Relaxed structures from a DFT study of SiIN(C(CH3)(NCH3))(CH3) adsorbed on Ni/Si-terminated NiSi(111)

They can include metastable forms and reference structures, such as a clean host or a free molecule. Learned potentials proposed many of the starting structures, and made any amorphous part.

A slab (C4H9IN2Ni42Si49), relaxed in rev-vdW-DF2 with the first 51 atoms held:
107
Lattice="12.2077 0 0 -3.6401 9.4845 0 0 0 25" pbc="T T F"
Si 10.925 0.632 6
Si 5.643 3.794 6
Si 0.36 6.955 6
Ni 10.224 2.833 6.214
Ni 4.942 5.995 6.214
Ni -0.341 9.156 6.214
Si 5.426 0.475 6.349
Si 0.144 3.637 6.349
Si 7.069 6.798 6.349
Si 1.746 1.488 6.425
Si 8.671 4.65 6.425
Si 3.389 7.811 6.425
Ni 3.874 2.291 6.56
Ni -1.409 5.453 6.56
Ni 5.516 8.614 6.56
Si 8.455 1.331 6.774
Si 3.172 4.492 6.774
Si -2.11 7.654 6.774
Ni 6.365 2.25 7.511
Ni 1.083 5.412 7.511
Ni 8.008 8.573 7.511
Ni -0.119 1.743 7.78
Ni 6.806 4.905 7.78
Ni 1.523 8.066 7.78
Si 9.998 2.662 8.517
Si 4.716 5.824 8.517
Si -0.567 8.985 8.517
Ni 2.372 1.702 8.731
Ni 9.297 4.863 8.731
Ni 4.015 8.025 8.731
Si 6.102 0.357 8.942
Si 4.499 2.505 8.866
Si 0.82 3.518 8.942
Si -0.783 5.667 8.866
Si 7.745 6.68 8.942
Si 6.142 8.828 8.866
Ni 8.229 1.16 9.077
Ni 2.947 4.321 9.077
Ni -2.336 7.483 9.077
Si 0.603 0.2 9.291
Si 7.528 3.361 9.291
Si 2.246 6.522 9.291
Ni 10.721 1.119 10.028
Ni 5.438 4.28 10.028
Ni 0.156 7.441 10.028
Ni 4.236 0.612 10.296
Ni -1.046 3.773 10.296
Ni 5.879 6.934 10.296
Si 2.147 1.531 11.033
Si 9.072 4.692 11.033
Si 3.789 7.854 11.033
Ni 6.726 0.554 11.215
Ni 1.447 3.709 11.229
Ni 8.358 6.895 11.241
Si 8.864 1.328 11.435
Si 3.593 4.525 11.448
Si -1.697 7.674 11.434
Ni 0.395 0.001 11.543
Si 5.154 2.365 11.502
Si -0.087 5.531 11.462
Si 6.822 8.707 11.476
Ni 7.299 3.159 11.574
Ni 2.042 6.33 11.591
Si 6.575 5.363 11.735
Si -0.352 2.229 11.792
Si 1.344 8.552 11.799
Ni 9.741 3.148 12.55
Ni -0.786 9.449 12.61
Ni 4.495 6.327 12.656
Ni -1.97 5.759 12.794
Ni 3.255 2.608 12.892
Ni 4.995 8.93 12.927
Si 8.18 6.389 13.52
Si 6.562 0.273 13.608
Si 1.239 3.525 13.619
Si 1.037 0.676 13.695
Ni 5.705 2.515 13.729
Ni 0.423 5.726 13.719
Ni 7.602 8.859 13.721
Ni 6.398 4.987 13.917
Ni -0.636 2.041 14.012
Si 7.832 3.19 13.955
Si 4.19 4.394 14.045
Si 2.553 6.397 13.964
Ni 1.131 8.204 14.005
Si 9.46 1.255 14.061
Si -1.064 7.521 14.092
Si 4.22 0.91 14.316
Si -1.161 4.194 14.28
Si 6.007 7.301 14.255
Si -3.096 8.145 15.26
H 4.133 8.166 16.02
N 6.04 7.306 16.11
N 8.351 6.911 16.437
H -1.893 6.221 16.684
C 4.726 7.569 16.728
H 4.173 6.639 16.933
C 7.07 6.898 16.873
I 1.376 0.31 17.127
C 9.352 6.154 17.209
H 9.073 5.091 17.262
H 4.835 8.155 17.651
C 6.808 6.34 18.242
H 9.491 6.56 18.222
H 7.106 5.28 18.262
H 5.754 6.393 18.521
H 7.409 6.862 19.001

A slab (C4H9IN2Ni42Si49), relaxed in rev-vdW-DF2 with the first 51 atoms held:
107
Lattice="12.2077 0 0 -3.6401 9.4845 0 0 0 25" pbc="T T F"
Si 10.925 0.632 6
Si 5.643 3.794 6
Si 0.36 6.955 6
Ni 10.224 2.833 6.214
Ni 4.942 5.995 6.214
Ni -0.341 9.156 6.214
Si 5.426 0.475 6.349
Si 0.144 3.637 6.349
Si 7.069 6.798 6.349
Si 1.746 1.488 6.425
Si 8.671 4.65 6.425
Si 3.389 7.811 6.425
Ni 3.874 2.291 6.56
Ni -1.409 5.453 6.56
Ni 5.516 8.614 6.56
Si 8.455 1.331 6.774
Si 3.172 4.492 6.774
Si -2.11 7.654 6.774
Ni 6.365 2.25 7.511
Ni 1.083 5.412 7.511
Ni 8.008 8.573 7.511
Ni -0.119 1.743 7.78
Ni 6.806 4.905 7.78
Ni 1.523 8.066 7.78
Si 9.998 2.662 8.517
Si 4.716 5.824 8.517
Si -0.567 8.985 8.517
Ni 2.372 1.702 8.731
Ni 9.297 4.863 8.731
Ni 4.015 8.025 8.731
Si 6.102 0.357 8.942
Si 4.499 2.505 8.866
Si 0.82 3.518 8.942
Si -0.783 5.667 8.866
Si 7.745 6.68 8.942
Si 6.142 8.828 8.866
Ni 8.229 1.16 9.077
Ni 2.947 4.321 9.077
Ni -2.336 7.483 9.077
Si 0.603 0.2 9.291
Si 7.528 3.361 9.291
Si 2.246 6.522 9.291
Ni 10.721 1.119 10.028
Ni 5.438 4.28 10.028
Ni 0.156 7.441 10.028
Ni 4.236 0.612 10.296
Ni -1.046 3.773 10.296
Ni 5.879 6.934 10.296
Si 2.147 1.531 11.033
Si 9.072 4.692 11.033
Si 3.789 7.854 11.033
Ni 6.735 0.569 11.216
Ni 8.347 6.899 11.234
Ni 1.435 3.729 11.282
Si 8.859 1.355 11.405
Si 3.586 4.481 11.424
Si -0.101 5.548 11.414
Si -1.714 7.675 11.406
Si 6.813 8.708 11.438
Si 5.196 2.363 11.514
Ni 0.397 0.004 11.566
Ni 7.325 3.2 11.623
Ni 2.044 6.333 11.575
Si -0.317 2.217 11.775
Si 6.614 5.394 11.789
Si 1.335 8.559 11.778
Ni 9.773 3.121 12.532
Ni 4.491 6.287 12.52
Ni -2 5.757 12.746
Ni -0.862 9.41 12.67
Ni 4.93 8.951 12.821
Ni 3.31 2.582 12.877
Si 6.559 0.294 13.604
Ni 0.511 5.607 13.612
Ni 7.393 8.883 13.63
Si 1.262 3.364 13.676
Ni 5.758 2.538 13.767
Si 8.305 6.679 13.816
Si 2.608 6.334 13.943
Si 9.485 1.238 14.014
Ni -0.556 1.915 13.965
Si 4.234 4.394 14.05
Ni 6.429 5.045 13.973
Si -0.949 7.371 13.984
Ni 1.194 8.155 13.95
Si 0.917 0.188 14.103
Si 7.914 3.258 14.077
Si 5.885 7.248 14.116
Si -1.127 4.148 14.223
Si 4.23 0.882 14.277
Si 9.254 4.708 15.568
N 9.013 6.599 15.672
C -1.923 7.586 15.691
N -2.352 8.959 15.696
H 7.69 8.019 16.513
H 0.703 1.202 16.711
H -0.655 6.174 16.744
H 7.163 6.324 16.675
C 8.033 6.994 16.715
C 1.233 0.261 16.928
C -1.027 7.203 16.862
H -0.152 7.87 16.886
H 2.243 0.515 17.294
H 8.481 6.922 17.716
H -2.951 9.231 17.734
H -1.546 7.272 17.831
I 9.107 3.879 17.954

A slab (C4H9IN2Ni42Si49), relaxed in rev-vdW-DF2 with the first 51 atoms held:
107
Lattice="12.2077 0 0 -3.6401 9.4845 0 0 0 25" pbc="T T F"
Si 10.925 0.632 6
Si 5.643 3.794 6
Si 0.36 6.955 6
Ni 10.224 2.833 6.214
Ni 4.942 5.995 6.214
Ni -0.341 9.156 6.214
Si 5.426 0.475 6.349
Si 0.144 3.637 6.349
Si 7.069 6.798 6.349
Si 1.746 1.488 6.425
Si 8.671 4.65 6.425
Si 3.389 7.811 6.425
Ni 3.874 2.291 6.56
Ni -1.409 5.453 6.56
Ni 5.516 8.614 6.56
Si 8.455 1.331 6.774
Si 3.172 4.492 6.774
Si -2.11 7.654 6.774
Ni 6.365 2.25 7.511
Ni 1.083 5.412 7.511
Ni 8.008 8.573 7.511
Ni -0.119 1.743 7.78
Ni 6.806 4.905 7.78
Ni 1.523 8.066 7.78
Si 9.998 2.662 8.517
Si 4.716 5.824 8.517
Si -0.567 8.985 8.517
Ni 2.372 1.702 8.731
Ni 9.297 4.863 8.731
Ni 4.015 8.025 8.731
Si 6.102 0.357 8.942
Si 4.499 2.505 8.866
Si 0.82 3.518 8.942
Si -0.783 5.667 8.866
Si 7.745 6.68 8.942
Si 6.142 8.828 8.866
Ni 8.229 1.16 9.077
Ni 2.947 4.321 9.077
Ni -2.336 7.483 9.077
Si 0.603 0.2 9.291
Si 7.528 3.361 9.291
Si 2.246 6.522 9.291
Ni 10.721 1.119 10.028
Ni 5.438 4.28 10.028
Ni 0.156 7.441 10.028
Ni 4.236 0.612 10.296
Ni -1.046 3.773 10.296
Ni 5.879 6.934 10.296
Si 2.147 1.531 11.033
Si 9.072 4.692 11.033
Si 3.789 7.854 11.033
Ni 6.724 0.574 11.227
Ni 1.435 3.696 11.22
Ni 8.345 6.909 11.319
Si 8.865 1.326 11.404
Si 3.57 4.458 11.43
Si -1.73 7.655 11.39
Si 6.827 8.727 11.419
Si 5.156 2.375 11.492
Si -0.117 5.523 11.479
Ni 0.432 0.05 11.644
Ni 7.304 3.155 11.601
Ni 2.035 6.286 11.565
Si 1.402 8.519 11.738
Si -0.364 2.239 11.778
Si 6.603 5.375 11.793
Ni 4.497 6.256 12.513
Ni -0.713 9.395 12.499
Ni 9.759 3.123 12.553
Ni -1.961 5.771 12.904
Ni 5 8.896 12.862
Ni 3.23 2.51 12.979
Si 6.63 0.218 13.595
Si 1.228 3.526 13.571
Ni 7.536 8.604 13.599
Ni 5.72 2.447 13.744
Si 8.231 6.427 13.695
Si 1.433 1.005 13.767
Ni 0.428 5.659 13.751
Si -0.968 7.569 13.945
Ni 1.305 8.066 13.925
Si 9.358 1.259 14.019
Ni -0.658 1.841 14.009
Si 7.844 3.222 13.974
Ni 6.417 4.975 14
Si 2.612 6.214 13.965
Si 4.234 4.363 14.066
Si 4.294 0.785 14.167
Si 5.846 7.182 14.216
Si -1.159 4.073 14.312
Si 11.859 0.054 15.423
N 1.546 0.306 15.589
C -1.103 8.634 15.644
N 0.264 9.225 15.596
H 2.824 1.827 16.405
H 1.073 2.159 16.502
H 5.668 0.287 16.587
C 1.839 1.376 16.592
H -0.607 6.91 16.838
H -2.341 7.278 16.756
C -1.342 7.73 16.839
C 1.068 9.292 16.827
H 1.279 8.282 17.209
H 4.216 0.395 17.619
H 1.795 0.96 17.608
H -1.283 8.252 17.808
I 7.339 9.268 17.755

A slab (C4H9IN2Ni42Si49), relaxed in rev-vdW-DF2 with the first 51 atoms held:
107
Lattice="12.2077 0 0 -3.6401 9.4845 0 0 0 25" pbc="T T F"
Si 10.925 0.632 6
Si 5.643 3.794 6
Si 0.36 6.955 6
Ni 10.224 2.833 6.214
Ni 4.942 5.995 6.214
Ni -0.341 9.156 6.214
Si 5.426 0.475 6.349
Si 0.144 3.637 6.349
Si 7.069 6.798 6.349
Si 1.746 1.488 6.425
Si 8.671 4.65 6.425
Si 3.389 7.811 6.425
Ni 3.874 2.291 6.56
Ni -1.409 5.453 6.56
Ni 5.516 8.614 6.56
Si 8.455 1.331 6.774
Si 3.172 4.492 6.774
Si -2.11 7.654 6.774
Ni 6.365 2.25 7.511
Ni 1.083 5.412 7.511
Ni 8.008 8.573 7.511
Ni -0.119 1.743 7.78
Ni 6.806 4.905 7.78
Ni 1.523 8.066 7.78
Si 9.998 2.662 8.517
Si 4.716 5.824 8.517
Si -0.567 8.985 8.517
Ni 2.372 1.702 8.731
Ni 9.297 4.863 8.731
Ni 4.015 8.025 8.731
Si 6.102 0.357 8.942
Si 4.499 2.505 8.866
Si 0.82 3.518 8.942
Si -0.783 5.667 8.866
Si 7.745 6.68 8.942
Si 6.142 8.828 8.866
Ni 8.229 1.16 9.077
Ni 2.947 4.321 9.077
Ni -2.336 7.483 9.077
Si 0.603 0.2 9.291
Si 7.528 3.361 9.291
Si 2.246 6.522 9.291
Ni 10.721 1.119 10.028
Ni 5.438 4.28 10.028
Ni 0.156 7.441 10.028
Ni 4.236 0.612 10.296
Ni -1.046 3.773 10.296
Ni 5.879 6.934 10.296
Si 2.147 1.531 11.033
Si 9.072 4.692 11.033
Si 3.789 7.854 11.033
Ni 1.449 3.738 11.232
Ni 8.368 6.859 11.248
Ni 6.694 0.556 11.358
Si 8.83 1.329 11.395
Si 3.583 4.52 11.395
Si -1.696 7.636 11.422
Si 6.842 8.689 11.419
Si 5.174 2.379 11.455
Si -0.114 5.536 11.488
Ni 7.302 3.156 11.574
Ni 2.019 6.324 11.607
Ni -3.224 9.469 11.557
Si -0.272 2.219 11.752
Si 6.569 5.389 11.787
Si 1.324 8.525 11.786
Ni -0.764 9.433 12.508
Ni 9.723 3.102 12.559
Ni 4.466 6.301 12.552
Ni 3.308 2.634 12.816
Ni 5.006 8.913 12.824
Ni -2.008 5.752 12.876
Si 1.317 3.48 13.629
Si 8.17 6.563 13.636
Ni 7.45 8.792 13.641
Ni 5.707 2.688 13.725
Ni 0.375 5.622 13.786
Si 9.755 1.164 13.878
Ni -0.236 1.761 13.922
Si 7.876 3.593 13.881
Si 4.145 4.437 14.048
Ni 6.306 5.162 13.992
Si 2.519 6.297 13.982
Ni 1.152 8.142 14.004
Si 3.157 9.249 14.026
Si -2.623 9.363 13.969
Si 4.296 0.903 14.054
Si -1.044 7.522 14.063
Si -1.151 3.96 14.165
Si 5.817 7.329 14.296
Si 6.687 1.672 15.405
C 9.55 2.039 15.646
N 10.695 2.992 15.637
N 8.239 2.786 15.653
H 8.882 4.576 16.596
H 8.827 0.294 16.694
H 10.589 0.486 16.726
C 8.11 3.804 16.731
H 0.037 3.953 16.666
H 7.124 4.284 16.652
C 9.637 1.034 16.786
C -0.781 3.251 16.886
H -0.337 2.33 17.293
I 5.688 1.368 17.689
H 8.202 3.333 17.72
H -1.423 3.707 17.657
H 9.56 1.499 17.782
